Relaxed structures: P6/mmm ThIr5(11-21) on F-43m BAs(110)

2 cells of ThIr5(11-21) on 6 of BAs(110), with [1-100] along [001]; the film is strained by +4.5% and −0.1% in the plane and −2.8% along its normal. The learned potential PET-MAD placed the film on the substrate, for up to three pairs of terminations. DFT then relaxed up to 6 Å on each side of the interface, with the rest of the substrate held and the rest of the film rigid, and the same atoms of each slab alone.

The interface (84 As, 84 B, 60 Ir and 12 Th atoms), relaxed in r2SCAN+rVV10:
240
Lattice="0 9.5609 0 -10.1409 0 0 0 0 50.4" pbc="T T F"
As -6.764 1.116 7.519
As -3.384 1.116 7.519
As -0.003 1.116 7.519
As -6.764 5.897 7.519
As -3.384 5.897 7.519
As -0.003 5.897 7.519
B -8.454 2.119 8.046
B -5.073 2.119 8.046
B -1.693 2.119 8.046
B -8.454 6.899 8.046
B -5.073 6.899 8.046
B -1.693 6.899 8.046
B -6.762 4.776 9.345
B -3.381 4.776 9.345
B -0.001 4.776 9.345
B -6.762 9.556 9.345
B -3.381 9.556 9.345
B -0.001 9.556 9.345
As -8.451 3.611 9.36
As -5.071 3.611 9.36
As -1.69 3.611 9.36
As -8.451 8.392 9.36
As -5.071 8.392 9.36
As -1.69 8.392 9.36
As -10.138 1.188 11.046
As -6.758 1.188 11.046
As -3.378 1.188 11.046
As -10.138 5.969 11.046
As -6.758 5.969 11.046
As -3.378 5.969 11.046
B -8.448 2.383 11.063
B -5.068 2.383 11.063
B -1.688 2.383 11.063
B -8.448 7.164 11.063
B -5.068 7.164 11.063
B -1.688 7.164 11.063
B -6.761 0 12.739
B -3.38 0 12.739
B 0 0 12.739
As -8.451 3.585 12.739
As -5.07 3.585 12.739
As -1.69 3.585 12.739
B -6.761 4.78 12.739
B -3.38 4.78 12.739
B 0 4.78 12.739
As -8.451 8.366 12.739
As -5.07 8.366 12.739
As -1.69 8.366 12.739
As -6.761 1.195 14.429
As -3.38 1.195 14.429
As 0 1.195 14.429
B -8.451 2.39 14.429
B -5.07 2.39 14.429
B -1.69 2.39 14.429
As -6.761 5.976 14.429
As -3.38 5.976 14.429
As 0 5.976 14.429
B -8.451 7.171 14.429
B -5.07 7.171 14.429
B -1.69 7.171 14.429
B -6.761 0 16.119
B -3.38 0 16.119
B 0 0 16.119
As -8.451 3.585 16.119
As -5.07 3.585 16.119
As -1.69 3.585 16.119
B -6.761 4.78 16.119
B -3.38 4.78 16.119
B 0 4.78 16.119
As -8.451 8.366 16.119
As -5.07 8.366 16.119
As -1.69 8.366 16.119
As -6.761 1.195 17.809
As -3.38 1.195 17.809
As 0 1.195 17.809
B -8.451 2.39 17.809
B -5.07 2.39 17.809
B -1.69 2.39 17.809
As -6.761 5.976 17.809
As -3.38 5.976 17.809
As 0 5.976 17.809
B -8.451 7.171 17.809
B -5.07 7.171 17.809
B -1.69 7.171 17.809
B -6.761 0 19.499
B -3.38 0 19.499
B 0 0 19.499
As -8.451 3.585 19.499
As -5.07 3.585 19.499
As -1.69 3.585 19.499
B -6.761 4.78 19.499
B -3.38 4.78 19.499
B 0 4.78 19.499
As -8.451 8.366 19.499
As -5.07 8.366 19.499
As -1.69 8.366 19.499
As -6.761 1.195 21.189
As -3.38 1.195 21.189
As 0 1.195 21.189
B -8.451 2.39 21.189
B -5.07 2.39 21.189
B -1.69 2.39 21.189
As -6.761 5.976 21.189
As -3.38 5.976 21.189
As 0 5.976 21.189
B -8.451 7.171 21.189
B -5.07 7.171 21.189
B -1.69 7.171 21.189
B -6.761 0 22.879
B -3.38 0 22.879
B 0 0 22.879
As -8.451 3.585 22.879
As -5.07 3.585 22.879
As -1.69 3.585 22.879
B -6.761 4.78 22.879
B -3.38 4.78 22.879
B 0 4.78 22.879
As -8.451 8.366 22.879
As -5.07 8.366 22.879
As -1.69 8.366 22.879
As -6.761 1.195 24.57
As -3.38 1.195 24.57
As 0 1.195 24.57
B -8.451 2.39 24.57
B -5.07 2.39 24.57
B -1.69 2.39 24.57
As -6.761 5.976 24.57
As -3.38 5.976 24.57
As 0 5.976 24.57
B -8.451 7.171 24.57
B -5.07 7.171 24.57
B -1.69 7.171 24.57
B -6.774 0.006 26.246
As -5.075 3.601 26.166
B -3.366 4.728 26.203
B -6.763 4.769 26.245
As -5.087 8.399 26.22
As -1.69 8.414 26.243
B -3.383 9.55 26.235
As -1.67 3.544 26.328
As -8.452 3.597 26.32
B -0.017 4.786 26.308
As -8.442 8.338 26.287
B -10.109 9.558 26.268
B -5.027 2.402 27.751
As -3.401 5.991 27.772
B -5.1 7.149 27.79
As -6.701 1.217 27.909
As -3.41 1.173 27.925
As -6.741 5.924 27.945
B -1.776 7.251 27.883
As -10.023 1.127 28.018
B -1.652 2.267 28.033
B -8.386 2.413 28.029
As -0.102 6.053 27.983
B -8.44 7.11 27.989
As -4.805 3.54 29.379
B -3.628 5.165 29.632
B -6.785 0.197 29.681
As -4.775 7.739 29.721
As -8.192 8.206 29.748
B -6.263 5.038 29.788
B -0.687 5.387 29.835
B -9.496 0.278 29.889
B -3.82 0.609 29.88
As -2.342 7.906 29.856
As -1.555 2.789 30.125
As -8.278 3.039 30.154
Ir -2.286 5.656 31.143
Ir -5.286 9.531 31.139
Ir -10.068 4.319 31.245
Ir -4.945 5.956 31.254
Ir -2.603 0.413 31.43
Ir -7.734 0.949 31.377
Ir -0.142 1.386 31.398
Ir -7.566 5.069 31.389
Th -0.188 7.76 31.887
Th -5.581 2.945 32.009
Ir -7.167 7.691 32.185
Ir -2.148 3.03 32.432
Ir -3.724 4.922 33.468
Ir -6.256 0.443 33.593
Ir -3.732 1.355 33.644
Ir -1.142 5.212 33.641
Ir -8.809 6.082 33.611
Ir -8.811 9.416 33.609
Ir -1.193 0.746 33.741
Ir -6.27 5.575 33.67
Th -3.956 7.893 33.675
Th -9.01 2.934 33.881
Ir -0.618 7.744 34.73
Ir -5.721 2.974 34.792
Ir -2.496 6.046 35.691
Ir -4.924 0.614 35.846
Ir -7.523 4.686 35.805
Th -7.563 7.755 35.829
Ir -9.949 0.416 35.903
Ir -7.448 1.304 35.877
Th -2.597 2.971 35.912
Ir -4.941 5.264 35.87
Ir -10.028 5.49 35.903
Ir -2.379 9.353 35.893
Ir -9.442 2.953 36.819
Ir -4.371 7.733 36.819
Ir -1.091 1.352 37.998
Th -6.177 2.961 38.03
Ir -1.089 4.569 37.999
Ir -6.161 6.132 37.998
Th -1.107 7.741 38.03
Ir -6.16 9.35 37.999
Ir -3.55 0.338 38.13
Ir -8.62 0.779 38.124
Ir -8.621 5.119 38.13
Ir -3.549 5.56 38.124
Ir -3.124 2.955 39.022
Ir -8.194 7.735 39.022
Th -9.709 2.946 40.043
Th -4.639 7.726 40.043
Ir -2.071 0.744 40.249
Ir -7.141 5.524 40.249
Ir -7.144 0.379 40.252
Ir -2.074 5.16 40.252
Ir -4.65 1.273 40.468
Ir -4.652 4.63 40.472
Ir -9.721 6.053 40.468
Ir -9.722 9.411 40.472
Ir -6.614 2.955 41.142
Ir -1.543 7.735 41.142
Ir -8.514 1.341 42.345
Th -3.195 2.946 42.251
Ir -8.515 4.556 42.342
Ir -3.443 6.122 42.345
Th -8.266 7.726 42.251
Ir -3.444 9.337 42.342
Ir -6.05 0.542 42.511
Ir -0.984 0.576 42.512
Ir -0.98 5.323 42.511
Ir -6.054 5.357 42.512
Ir -0.306 2.949 42.97
Ir -5.376 7.73 42.97

The strained slab of P6/mmm ThIr5(11-21) alone (60 Ir and 12 Th atoms), relaxed in r2SCAN+rVV10:
72
Lattice="0 9.5609 0 -10.1409 0 0 0 0 25.6" pbc="T T F"
Ir -2.606 0.448 7.043
Ir -0.154 1.653 6.968
Ir -0.156 4.158 6.971
Ir -2.593 5.375 7.052
Ir -5.203 0.052 7.169
Ir -5.193 5.789 7.167
Ir -8.048 0.665 7.283
Th -5.781 2.906 7.341
Ir -8.052 5.15 7.274
Th -0.776 7.683 7.298
Ir -6.93 7.688 7.991
Ir -2.146 2.893 8.327
Ir -3.921 1.106 9.121
Ir -3.934 4.666 9.092
Ir -1.215 0.583 9.223
Ir -1.223 5.199 9.245
Ir -8.989 6.415 9.234
Ir -8.988 8.946 9.235
Ir -6.51 0.417 9.392
Th -9.12 2.902 9.386
Ir -6.514 5.367 9.379
Th -4.117 7.667 9.357
Ir -5.679 2.895 10.219
Ir -0.907 7.682 10.321
Ir -2.501 9.444 11.427
Ir -10.019 0.439 11.451
Ir -4.989 0.657 11.524
Ir -7.542 1.416 11.502
Th -2.602 2.908 11.494
Ir -7.531 4.385 11.508
Ir -4.976 5.149 11.506
Ir -10.003 5.37 11.455
Ir -2.475 5.943 11.464
Th -7.602 7.683 11.587
Ir -9.494 2.898 12.451
Ir -4.424 7.678 12.451
Ir -1.143 1.297 13.631
Ir -1.142 4.514 13.631
Ir -6.214 6.077 13.631
Ir -6.212 9.295 13.631
Th -6.229 2.906 13.662
Th -1.159 7.686 13.662
Ir -3.603 0.283 13.763
Ir -8.672 0.724 13.757
Ir -8.673 5.064 13.763
Ir -3.601 5.505 13.757
Ir -3.176 2.9 14.654
Ir -8.246 7.68 14.654
Th -9.762 2.891 15.676
Th -4.691 7.671 15.676
Ir -7.196 0.324 15.885
Ir -2.123 0.689 15.882
Ir -2.126 5.105 15.885
Ir -7.194 5.469 15.882
Ir -4.703 1.218 16.1
Ir -4.704 4.575 16.104
Ir -9.773 5.999 16.1
Ir -9.774 9.356 16.104
Ir -6.666 2.9 16.775
Ir -1.596 7.681 16.775
Th -3.248 2.891 17.884
Th -8.318 7.671 17.884
Ir -8.566 1.286 17.977
Ir -8.567 4.501 17.974
Ir -3.496 6.067 17.977
Ir -3.497 9.282 17.974
Ir -6.103 0.488 18.143
Ir -1.036 0.521 18.145
Ir -6.106 5.302 18.145
Ir -1.032 5.268 18.143
Ir -0.358 2.894 18.603
Ir -5.429 7.675 18.603

The interface (84 As, 84 B, 60 Ir and 12 Th atoms), relaxed in r2SCAN+rVV10:
240
Lattice="0 9.5609 0 -10.1409 0 0 0 0 50.4" pbc="T T F"
As -6.764 1.116 7.591
As -3.384 1.116 7.591
As -0.003 1.116 7.591
As -6.764 5.897 7.591
As -3.384 5.897 7.591
As -0.003 5.897 7.591
B -8.454 2.119 8.118
B -5.073 2.119 8.118
B -1.693 2.119 8.118
B -8.454 6.899 8.118
B -5.073 6.899 8.118
B -1.693 6.899 8.118
As -8.451 3.611 9.433
As -5.071 3.611 9.433
As -1.69 3.611 9.433
B -6.762 4.776 9.417
B -3.381 4.776 9.417
B -0.001 4.776 9.417
As -8.451 8.392 9.433
As -5.071 8.392 9.433
As -1.69 8.392 9.433
B -6.762 9.556 9.417
B -3.381 9.556 9.417
B -0.001 9.556 9.417
As -10.138 1.188 11.119
As -6.758 1.188 11.119
As -3.378 1.188 11.119
B -8.448 2.383 11.136
B -5.068 2.383 11.136
B -1.688 2.383 11.136
As -10.138 5.969 11.119
As -6.758 5.969 11.119
As -3.378 5.969 11.119
B -8.448 7.164 11.136
B -5.068 7.164 11.136
B -1.688 7.164 11.136
B -6.761 0 12.811
B -3.38 0 12.811
B 0 0 12.811
As -8.451 3.585 12.811
As -5.07 3.585 12.811
As -1.69 3.585 12.811
B -6.761 4.78 12.811
B -3.38 4.78 12.811
B 0 4.78 12.811
As -8.451 8.366 12.811
As -5.07 8.366 12.811
As -1.69 8.366 12.811
As -6.761 1.195 14.501
As -3.38 1.195 14.501
As 0 1.195 14.501
B -8.451 2.39 14.501
B -5.07 2.39 14.501
B -1.69 2.39 14.501
As -6.761 5.976 14.501
As -3.38 5.976 14.501
As 0 5.976 14.501
B -8.451 7.171 14.501
B -5.07 7.171 14.501
B -1.69 7.171 14.501
B -6.761 0 16.191
B -3.38 0 16.191
B 0 0 16.191
As -8.451 3.585 16.191
As -5.07 3.585 16.191
As -1.69 3.585 16.191
B -6.761 4.78 16.191
B -3.38 4.78 16.191
B 0 4.78 16.191
As -8.451 8.366 16.191
As -5.07 8.366 16.191
As -1.69 8.366 16.191
As -6.761 1.195 17.881
As -3.38 1.195 17.881
As 0 1.195 17.881
B -8.451 2.39 17.881
B -5.07 2.39 17.881
B -1.69 2.39 17.881
As -6.761 5.976 17.881
As -3.38 5.976 17.881
As 0 5.976 17.881
B -8.451 7.171 17.881
B -5.07 7.171 17.881
B -1.69 7.171 17.881
B -6.761 0 19.572
B -3.38 0 19.572
B 0 0 19.572
As -8.451 3.585 19.572
As -5.07 3.585 19.572
As -1.69 3.585 19.572
B -6.761 4.78 19.572
B -3.38 4.78 19.572
B 0 4.78 19.572
As -8.451 8.366 19.572
As -5.07 8.366 19.572
As -1.69 8.366 19.572
As -6.761 1.195 21.262
As -3.38 1.195 21.262
As 0 1.195 21.262
B -8.451 2.39 21.262
B -5.07 2.39 21.262
B -1.69 2.39 21.262
As -6.761 5.976 21.262
As -3.38 5.976 21.262
As 0 5.976 21.262
B -8.451 7.171 21.262
B -5.07 7.171 21.262
B -1.69 7.171 21.262
B -6.761 0 22.952
B -3.38 0 22.952
B 0 0 22.952
As -8.451 3.585 22.952
As -5.07 3.585 22.952
As -1.69 3.585 22.952
B -6.761 4.78 22.952
B -3.38 4.78 22.952
B 0 4.78 22.952
As -8.451 8.366 22.952
As -5.07 8.366 22.952
As -1.69 8.366 22.952
As -6.761 1.195 24.642
As -3.38 1.195 24.642
As 0 1.195 24.642
B -8.451 2.39 24.642
B -5.07 2.39 24.642
B -1.69 2.39 24.642
As -6.761 5.976 24.642
As -3.38 5.976 24.642
As 0 5.976 24.642
B -8.451 7.171 24.642
B -5.07 7.171 24.642
B -1.69 7.171 24.642
As -8.447 3.589 26.295
As -5.059 3.582 26.342
As -1.689 3.58 26.338
B -6.755 4.783 26.347
B -3.367 4.779 26.338
B 0.001 4.772 26.325
As -8.455 8.375 26.339
As -5.074 8.376 26.307
As -1.695 8.378 26.297
B -6.762 9.557 26.337
B -0.015 9.558 26.338
B -3.38 0.006 26.362
B -8.475 2.331 27.892
B -5.055 7.145 27.934
B -1.649 7.19 27.935
As -6.752 1.203 28.041
As -0.017 1.191 28.043
B -5.049 2.343 28.006
B -1.712 2.404 28.046
As -10.132 5.99 28.004
As -3.369 6.008 28.019
B -8.463 7.144 28.005
As -3.368 1.181 28.116
As -6.773 5.97 28.073
As -8.485 3.506 29.542
As -5.146 3.579 29.638
As -5.066 8.34 29.613
B -6.743 9.476 29.617
As -1.749 3.727 29.681
B -6.82 4.703 29.723
B -0.015 4.813 29.652
As -8.384 8.336 29.681
As -1.621 8.305 29.693
B -3.566 4.928 29.77
B -3.151 0.092 29.905
B -0.04 0.312 29.953
Ir -9.552 1.96 31.192
Ir -4.708 6.514 31.203
Ir -6.783 8.329 31.549
Ir -1.732 0.58 31.559
Ir -9.338 4.649 31.587
Ir -3.981 4.075 31.784
Ir -6.671 4.91 31.841
Ir -9.384 8.944 31.828
Ir -4.125 9.085 31.766
Th -6.781 1.767 32.074
Ir -1.466 3.301 32.055
Th -1.928 6.616 32.096
Ir -8.392 6.642 32.929
Ir -3.539 1.831 33.094
Ir -0.378 4.978 33.849
Ir -5.441 3.6 33.895
Ir -5.293 0.133 34.036
Ir -0.217 8.088 34.033
Ir -7.831 8.976 34.026
Ir -2.692 9.005 33.978
Ir -2.845 4.166 34.121
Ir -7.944 4.309 34.108
Th -5.487 6.661 34.127
Th -0.318 1.693 34.212
Ir -7.145 1.839 35.084
Ir -2.12 6.604 35.143
Ir -9.053 0.225 36.217
Th -3.999 1.834 36.248
Ir -9.052 3.443 36.217
Ir -3.983 5.006 36.217
Th -9.069 6.615 36.248
Ir -3.981 8.223 36.217
Ir -6.442 3.992 36.349
Ir -1.371 4.433 36.343
Ir -1.372 8.773 36.349
Ir -6.441 9.213 36.343
Ir -0.82 1.826 37.23
Ir -5.89 6.606 37.23
Ir -2.708 0.152 38.331
Ir -2.706 3.501 38.335
Ir -7.778 4.932 38.331
Ir -7.776 8.281 38.335
Th -7.685 1.821 38.356
Th -2.615 6.601 38.356
Ir -0.104 4.022 38.579
Ir -5.171 4.407 38.581
Ir -5.174 8.802 38.579
Ir -0.101 9.188 38.581
Ir -4.597 1.826 39.296
Ir -9.667 6.607 39.296
Th -1.201 1.819 40.339
Th -6.271 6.599 40.339
Ir -3.674 3.928 40.691
Ir -8.741 4.472 40.677
Ir -8.745 8.709 40.691
Ir -3.671 9.253 40.677
Ir -6.291 0.417 40.804
Ir -6.285 3.231 40.825
Ir -1.221 5.197 40.804
Ir -1.215 8.011 40.825
Ir -8.271 1.875 42.082
Ir -3.201 6.656 42.082
Ir -0.146 0.305 42.53
Ir -0.179 3.383 42.535
Ir -5.217 5.085 42.53
Ir -5.25 8.163 42.535
Th -4.468 1.806 42.594
Th -9.539 6.587 42.594
Ir -7.564 4.218 42.888
Ir -2.507 4.311 42.878
Ir -2.494 8.999 42.888
Ir -7.577 9.091 42.878

The strained slab of P6/mmm ThIr5(11-21) alone (60 Ir and 12 Th atoms), relaxed in r2SCAN+rVV10:
72
Lattice="0 9.5609 0 -10.1409 0 0 0 0 25.6" pbc="T T F"
Ir -9.945 1.821 6.939
Ir -4.875 6.601 6.939
Ir -1.661 0.137 7.605
Ir -1.661 3.506 7.607
Ir -9.18 4.102 7.567
Ir -4.111 4.32 7.566
Ir -6.731 4.918 7.605
Ir -6.732 8.287 7.607
Ir -4.11 8.882 7.567
Ir -9.181 9.1 7.566
Th -6.948 1.821 7.654
Th -1.877 6.601 7.654
Ir -3.633 1.82 8.548
Ir -8.703 6.601 8.548
Ir -5.536 0.128 9.512
Ir -5.537 3.514 9.511
Ir -0.466 4.909 9.512
Ir -0.466 8.295 9.511
Ir -2.932 4.062 9.839
Ir -8 4.358 9.838
Ir -8.003 8.842 9.838
Ir -2.929 9.138 9.838
Th -0.51 1.821 9.85
Th -5.58 6.601 9.85
Ir -7.243 1.818 10.734
Ir -2.172 6.599 10.734
Ir -9.13 0.217 11.9
Th -4.076 1.826 11.931
Ir -9.129 3.434 11.9
Ir -4.06 4.997 11.9
Th -9.146 6.606 11.931
Ir -4.058 8.215 11.9
Ir -6.519 3.984 12.032
Ir -1.448 4.425 12.026
Ir -1.449 8.764 12.032
Ir -6.518 9.205 12.026
Ir -0.897 1.818 12.912
Ir -5.967 6.598 12.912
Ir -2.785 0.143 14.014
Th -7.763 1.812 14.039
Ir -2.783 3.492 14.018
Ir -7.855 4.924 14.014
Th -2.692 6.593 14.039
Ir -7.853 8.273 14.018
Ir -0.181 4.013 14.262
Ir -5.248 4.399 14.264
Ir -5.251 8.794 14.262
Ir -0.178 9.18 14.264
Ir -4.674 1.818 14.979
Ir -9.744 6.598 14.979
Th -1.278 1.81 16.022
Th -6.348 6.591 16.022
Ir -3.751 3.92 16.374
Ir -8.818 4.464 16.36
Ir -8.822 8.7 16.374
Ir -3.748 9.244 16.36
Ir -6.368 0.408 16.487
Ir -6.362 3.222 16.508
Ir -1.298 5.189 16.487
Ir -1.292 8.003 16.508
Ir -8.348 1.867 17.765
Ir -3.278 6.647 17.765
Ir -0.223 0.297 18.213
Ir -0.256 3.374 18.218
Ir -5.294 5.077 18.213
Ir -5.327 8.155 18.218
Th -4.545 1.798 18.276
Th -9.616 6.579 18.276
Ir -7.641 4.21 18.57
Ir -2.584 4.303 18.561
Ir -2.571 8.99 18.57
Ir -7.654 9.083 18.561
